Relaxed surfaces of SrNd2CaCo4 (Pm)

Miller indices refer to the conventional cell with roughly a = 6.9 Å, b = 4.0 Å, c = 7.9 Å, beta = 106.8°. A slab's termination, or an adsorbate's site, needn't be the most stable one. Unless it was free, the lattice is the bulk crystal's, which may come from another functional.

A (001) slab (2 Ca, 8 Co, 4 Nd and 2 Sr atoms, net moment 0.1 μB), relaxed in r2SCAN with the first 4 atoms held:
16
Lattice="3.962 0 0 0 6.8905 0 0 0 27.2291" pbc="T T F"
Ca 1.981 1.075 11.879
Nd 0 4.571 11.852
Sr 0 2.201 15.35
Nd 1.981 5.646 15.599
Sr 0 4.54 7.751
Nd 1.981 1.105 8.094
Co 0 2.25 9.941
Co 1.981 3.401 9.908
Co 1.981 5.689 9.896
Co 0 6.841 9.899
Co 1.981 1.049 17.535
Co 0 4.501 17.544
Co 1.981 3.347 17.553
Co 0 6.789 17.558
Nd 0 2.2 19.372
Ca 1.981 5.643 19.458
